Relaxed crystal structures

Na2CrF4 (P21/c), relaxed in PBE:
{"group": "P2_1/c", "cell": {"a": 3.38, "b": 9.664, "c": 5.832, "beta": 94.29}, "sites": [["Na", "4e", 0.4795, 0.1797, 0.5822], ["Cr", "2a", 0, 0, 0], ["F", "4e", 0.0122, 0.691, 0.6216], ["F", "4e", 0.3996, 0.0484, 0.2516]]}

NaGd2O2F3 (R3m), relaxed in PBE:
{"group": "R3m", "cell": {"a": 3.863, "c": 27.08}, "sites": [["Gd", "3a", 0, 0, 0], ["Gd", "3a", 0, 0, 0.774], ["Na", "3a", 0, 0, 0.5537], ["O", "3a", 0, 0, 0.6843], ["O", "3a", 0, 0, 0.0814], ["F", "3a", 0, 0, 0.4716], ["F", "3a", 0, 0, 0.8652], ["F", "3a", 0, 0, 0.2851]]}

NaGd3N2F4 (P-3m1), relaxed in PBE:
{"group": "P-3m1", "cell": {"a": 3.724, "c": 12.37}, "sites": [["Na", "1a", 0, 0, 0], ["Gd", "1b", 0, 0, 0.5], ["Gd", "2d", "1/3", "2/3", 0.2727], ["N", "2d", "2/3", "1/3", 0.3868], ["F", "2d", "1/3", "2/3", 0.0927], ["F", "2c", 0, 0, 0.2142]]}

NaGd2CF3 (R3m), relaxed in PBE:
{"group": "R3m", "cell": {"a": 3.715, "c": 27.804}, "sites": [["Gd", "3a", 0, 0, 0], ["Gd", "3a", 0, 0, 0.7666], ["Na", "3a", 0, 0, 0.2147], ["C", "3a", 0, 0, 0.3793], ["F", "3a", 0, 0, 0.132], ["F", "3a", 0, 0, 0.8583], ["F", "3a", 0, 0, 0.6169]]}

NaEu3O2F3 (R3m), relaxed in PBE:
{"group": "R3m", "cell": {"a": 3.741, "c": 36.649}, "sites": [["Eu", "3a", 0, 0, 0], ["Eu", "3a", 0, 0, 0.4105], ["Eu", "3a", 0, 0, 0.8219], ["Na", "3a", 0, 0, 0.575], ["O", "3a", 0, 0, 0.7018], ["O", "3a", 0, 0, 0.115], ["F", "3a", 0, 0, 0.5122], ["F", "3a", 0, 0, 0.894], ["F", "3a", 0, 0, 0.298]]}

Na2Gd7C4F7 (R-3m), relaxed in PBE:
{"group": "R-3m", "cell": {"a": 3.716, "c": 82.01}, "sites": [["Gd", "3a", 0, 0, 0], ["Gd", "6c", 0, 0, 0.3672], ["Gd", "6c", 0, 0, 0.2572], ["Gd", "6c", 0, 0, 0.11], ["Na", "6c", 0, 0, 0.182], ["C", "6c", 0, 0, 0.3135], ["C", "6c", 0, 0, 0.4234], ["F", "6c", 0, 0, 0.0549], ["F", "6c", 0, 0, 0.2146], ["F", "6c", 0, 0, 0.1374], ["F", "3b", 0, 0, 0.5]]}

Na2Gd6C3F8 (P-3m1), relaxed in PBE:
{"group": "P-3m1", "cell": {"a": 3.732, "c": 25.049}, "sites": [["C", "1a", 0, 0, 0], ["C", "2c", 0, 0, 0.2622], ["Gd", "2d", "1/3", "2/3", 0.0553], ["Gd", "2d", "2/3", "1/3", 0.207], ["Gd", "2d", "1/3", "2/3", 0.3177], ["F", "2d", "2/3", "1/3", 0.1001], ["F", "2d", "1/3", "2/3", 0.1621], ["F", "2d", "2/3", "1/3", 0.3615], ["F", "2d", "1/3", "2/3", 0.4507], ["Na", "2d", "2/3", "1/3", 0.454]]}

NaGd3N2F4 (P-3m1), relaxed in PBE:
{"group": "P-3m1", "cell": {"a": 7.293, "c": 6.358}, "sites": [["Gd", "6i", 0.1711, 0.8289, 0.2048], ["Na", "2d", "2/3", "1/3", 0.2354], ["N", "1a", 0, 0, 0], ["N", "3e", 0.5, 0, 0], ["F", "2d", "1/3", "2/3", 0.372], ["F", "6i", 0.8383, 0.1617, 0.3743]]}

NaGd3N2F4 (C2/m), relaxed in PBE:
{"group": "C2/m", "cell": {"a": 12.46, "b": 7.457, "c": 9.071, "beta": 135.17}, "sites": [["Na", "4i", 0.0287, 0, 0.2404], ["Gd", "4i", 0.5307, 0, 0.2223], ["Gd", "8j", 0.2611, 0.2442, 0.1998], ["N", "4g", 0, 0.289, 0], ["N", "4i", 0.2667, 0, 0.0188], ["F", "4i", 0.7811, 0, 0.3701], ["F", "4i", 0.2612, 0, 0.3618], ["F", "8j", 0.0223, 0.2542, 0.3796]]}

Cs2NaGdF6 (Fm-3m), relaxed in PBE:
{"group": "Fm-3m", "cell": {"a": 9.268}, "sites": [["Gd", "4a", 0, 0, 0], ["Na", "4b", 0.5, 0.5, 0.5], ["Cs", "8c", 0.25, 0.25, 0.25], ["F", "24e", 0.2412, 0, 0]]}
